Relaxed structures: I4/mcm BaTe2(112) on P4/mmm K2PtCl4(001)

2 cells of BaTe2(112) on 3 of K2PtCl4(001), with [11-1] along [100]; the film is strained by +2.9% and +2.6% in the plane and −1.7% along its normal. The learned potential PET-MAD placed the film on the substrate, for up to three pairs of terminations. DFT then relaxed up to 6 Å on each side of the interface, with the rest of the substrate held and the rest of the film rigid, and the same atoms of each slab alone.

The interface (28 Ba, 60 Cl, 30 K, 15 Pt and 56 Te atoms), relaxed in r2SCAN+rVV10:
189
Lattice="6.9727 0 0 0 20.9182 0 0 0 57.6" pbc="T T F"
K 0.008 3.487 7.274
K 0.008 10.46 7.274
K 0.008 17.433 7.274
Cl 1.641 1.631 9.013
Cl 5.329 1.626 8.992
Cl 1.64 5.339 9.017
Cl 5.329 5.336 9.002
Pt 6.971 6.97 9.035
Cl 1.641 8.604 9.013
Cl 5.329 8.599 8.992
Cl 1.64 12.312 9.017
Cl 5.329 12.309 9.002
Pt 6.971 13.943 9.035
Cl 1.641 15.576 9.013
Cl 5.329 15.572 8.992
Cl 1.64 19.285 9.017
Cl 5.329 19.282 9.002
Pt 6.971 20.915 9.035
K 3.49 0 10.984
K 3.49 6.973 10.984
K 3.49 13.946 10.984
K 6.97 3.489 11.08
K 6.97 10.462 11.08
K 6.97 17.434 11.08
Pt 0 0 13.064
Cl 1.636 1.636 13.064
Cl 5.336 1.636 13.064
Cl 1.636 5.336 13.064
Cl 5.336 5.336 13.064
Pt 0 6.973 13.064
Cl 1.636 8.609 13.064
Cl 5.336 8.609 13.064
Cl 1.636 12.309 13.064
Cl 5.336 12.309 13.064
Pt 0 13.945 13.064
Cl 1.636 15.582 13.064
Cl 5.336 15.582 13.064
Cl 1.636 19.282 13.064
Cl 5.336 19.282 13.064
K 3.486 0 15.089
K 0 3.486 15.089
K 3.486 6.973 15.089
K 0 10.459 15.089
K 3.486 13.945 15.089
K 0 17.432 15.089
Pt 0 0 17.113
Cl 1.636 1.636 17.113
Cl 5.336 1.636 17.113
Cl 1.636 5.336 17.113
Cl 5.336 5.336 17.113
Pt 0 6.973 17.113
Cl 1.636 8.609 17.113
Cl 5.336 8.609 17.113
Cl 1.636 12.309 17.113
Cl 5.336 12.309 17.113
Pt 0 13.945 17.113
Cl 1.636 15.582 17.113
Cl 5.336 15.582 17.113
Cl 1.636 19.282 17.113
Cl 5.336 19.282 17.113
K 3.486 0 19.137
K 0 3.486 19.137
K 3.486 6.973 19.137
K 0 10.459 19.137
K 3.486 13.945 19.137
K 0 17.432 19.137
Pt 0 0 21.162
Cl 1.636 1.636 21.162
Cl 5.336 1.636 21.162
Cl 1.636 5.336 21.162
Cl 5.336 5.336 21.162
Pt 0 6.973 21.162
Cl 1.636 8.609 21.162
Cl 5.336 8.609 21.162
Cl 1.636 12.309 21.162
Cl 5.336 12.309 21.162
Pt 0 13.945 21.162
Cl 1.636 15.582 21.162
Cl 5.336 15.582 21.162
Cl 1.636 19.282 21.162
Cl 5.336 19.282 21.162
K 3.491 0.046 23.042
K 3.528 6.972 23.011
K 3.487 13.913 23.039
K 0.012 3.498 23.406
K 0.014 10.385 23.412
K 6.908 17.414 23.4
Cl 1.843 15.573 24.945
Cl 1.871 19.238 24.893
Cl 1.999 5.256 24.956
Cl 1.977 8.595 25.011
Cl 1.826 12.27 25.006
Cl 1.821 1.617 25.064
Pt 0.542 6.905 25.681
Pt 0.456 13.944 25.839
Pt 0.468 20.823 25.84
Cl 6.122 5.198 26.399
Cl 6.094 8.577 26.421
Cl 6.089 15.637 26.645
Cl 6.12 19.084 26.582
Cl 6.1 1.444 26.923
K 3.654 6.87 26.88
Cl 6.113 12.356 26.878
K 3.557 13.979 26.953
K 3.573 20.689 26.969
Te 1.973 1.703 29.124
Te 1.986 11.943 29.07
Ba 6.571 4.17 29.594
Ba 6.613 9.449 29.613
Ba 6.715 14.597 29.638
Ba 6.731 19.93 29.646
Te 3.09 15.884 29.737
Te 3.117 18.673 29.72
Te 2.96 5.386 29.769
Te 2.999 8.21 29.815
Te 4.276 1.562 30.671
Te 4.271 12.035 30.65
Te 6.03 6.818 32.035
Te 6.047 17.271 32.029
Te 0.123 0.203 32.988
Te 0.13 3.007 32.976
Ba 3.611 4.179 32.989
Ba 3.622 9.441 33.006
Te 0.134 10.623 32.975
Te 0.131 13.426 32.987
Ba 3.624 14.651 32.98
Ba 3.62 19.876 32.985
Te 1.192 6.806 33.861
Te 1.192 17.265 33.861
Te 2.96 1.579 35.393
Te 2.96 12.038 35.393
Ba 0.559 4.204 36.281
Te 4.045 5.42 36.277
Te 4.048 8.195 36.281
Ba 0.561 9.41 36.277
Ba 0.559 14.663 36.281
Te 4.045 15.879 36.277
Te 4.048 18.654 36.281
Ba 0.561 19.869 36.277
Te 5.132 1.576 37.165
Te 5.132 12.035 37.165
Te 6.9 6.809 38.697
Te 6.9 17.268 38.697
Te 1.013 0.19 39.581
Te 1.015 2.966 39.585
Ba 4.502 4.181 39.581
Ba 4.499 9.433 39.585
Te 1.013 10.649 39.581
Te 1.015 13.425 39.585
Ba 4.502 14.64 39.581
Ba 4.499 19.892 39.585
Te 2.099 6.806 40.469
Te 2.099 17.265 40.469
Te 3.868 1.579 42.001
Te 3.868 12.038 42.001
Ba 1.467 4.204 42.889
Te 4.953 5.42 42.885
Te 4.955 8.195 42.889
Ba 1.469 9.41 42.885
Ba 1.467 14.663 42.889
Te 4.953 15.879 42.885
Te 4.955 18.654 42.889
Ba 1.469 19.869 42.885
Te 6.04 1.576 43.773
Te 6.04 12.035 43.773
Te 0.835 6.809 45.305
Te 0.835 17.268 45.305
Te 1.957 0.183 46.163
Te 1.961 2.965 46.166
Ba 5.425 4.194 46.208
Ba 5.421 9.425 46.212
Te 1.957 10.642 46.163
Te 1.961 13.424 46.166
Ba 5.425 14.653 46.208
Ba 5.421 19.884 46.212
Te 2.977 6.808 47.116
Te 2.977 17.267 47.116
Te 4.85 1.587 48.67
Te 4.85 12.046 48.67
Ba 2.291 4.153 49.383
Ba 2.287 9.465 49.384
Ba 2.291 14.612 49.383
Ba 2.287 19.924 49.384
Te 5.838 5.408 49.545
Te 5.84 8.213 49.548
Te 5.838 15.867 49.545
Te 5.84 18.672 49.548
Te 0.111 1.579 50.326
Te 0.111 12.038 50.326

The strained slab of I4/mcm BaTe2(112) alone (28 Ba and 56 Te atoms), relaxed in r2SCAN+rVV10:
84
Lattice="6.9727 0 0 0 20.9182 0 0 0 34.56" pbc="T T F"
Te 1.875 1.578 6.599
Te 1.875 12.038 6.598
Te 3.12 5.389 7.324
Te 3.145 8.202 7.337
Te 3.12 15.848 7.325
Te 3.144 18.661 7.337
Ba 6.676 4.173 7.471
Ba 6.694 9.428 7.467
Ba 6.676 14.632 7.471
Ba 6.694 19.887 7.467
Te 4.163 1.563 8.195
Te 4.163 12.022 8.195
Te 5.983 6.808 9.763
Te 5.983 17.267 9.763
Ba 3.548 4.175 10.63
Ba 3.548 9.422 10.637
Ba 3.548 14.634 10.63
Ba 3.548 19.881 10.637
Te 0.047 0.173 10.696
Te 0.053 2.97 10.7
Te 0.047 10.632 10.696
Te 0.053 13.429 10.7
Te 1.17 6.795 11.552
Te 1.17 17.254 11.552
Te 2.938 1.568 13.084
Te 2.938 12.027 13.084
Ba 0.537 4.193 13.972
Te 4.023 5.409 13.968
Te 4.026 8.184 13.972
Ba 0.539 9.399 13.968
Ba 0.537 14.652 13.972
Te 4.023 15.868 13.968
Te 4.026 18.643 13.972
Ba 0.539 19.858 13.968
Te 5.11 1.565 14.856
Te 5.11 12.024 14.856
Te 6.878 6.798 16.388
Te 6.878 17.257 16.388
Te 0.991 0.179 17.272
Te 0.993 2.955 17.276
Ba 4.479 4.17 17.272
Ba 4.477 9.422 17.276
Te 0.991 10.638 17.272
Te 0.993 13.414 17.276
Ba 4.479 14.629 17.272
Ba 4.477 19.881 17.276
Te 2.077 6.795 18.16
Te 2.077 17.254 18.16
Te 3.845 1.568 19.692
Te 3.845 12.027 19.692
Ba 1.445 4.193 20.58
Te 4.931 5.409 20.576
Te 4.933 8.184 20.58
Ba 1.447 9.399 20.576
Ba 1.445 14.652 20.58
Te 4.931 15.868 20.576
Te 4.933 18.643 20.58
Ba 1.447 19.858 20.576
Te 6.018 1.565 21.464
Te 6.018 12.024 21.464
Te 0.813 6.798 22.996
Te 0.813 17.257 22.996
Te 1.935 0.172 23.854
Te 1.939 2.954 23.857
Ba 5.402 4.183 23.899
Ba 5.399 9.414 23.903
Te 1.935 10.631 23.854
Te 1.939 13.413 23.857
Ba 5.402 14.642 23.899
Ba 5.399 19.873 23.903
Te 2.955 6.797 24.807
Te 2.955 17.256 24.807
Te 4.828 1.576 26.361
Te 4.828 12.035 26.361
Ba 2.268 4.142 27.074
Ba 2.265 9.454 27.075
Ba 2.268 14.601 27.074
Ba 2.265 19.913 27.075
Te 5.816 5.397 27.236
Te 5.818 8.202 27.239
Te 5.816 15.856 27.236
Te 5.818 18.661 27.239
Te 0.089 1.568 28.017
Te 0.089 12.027 28.017
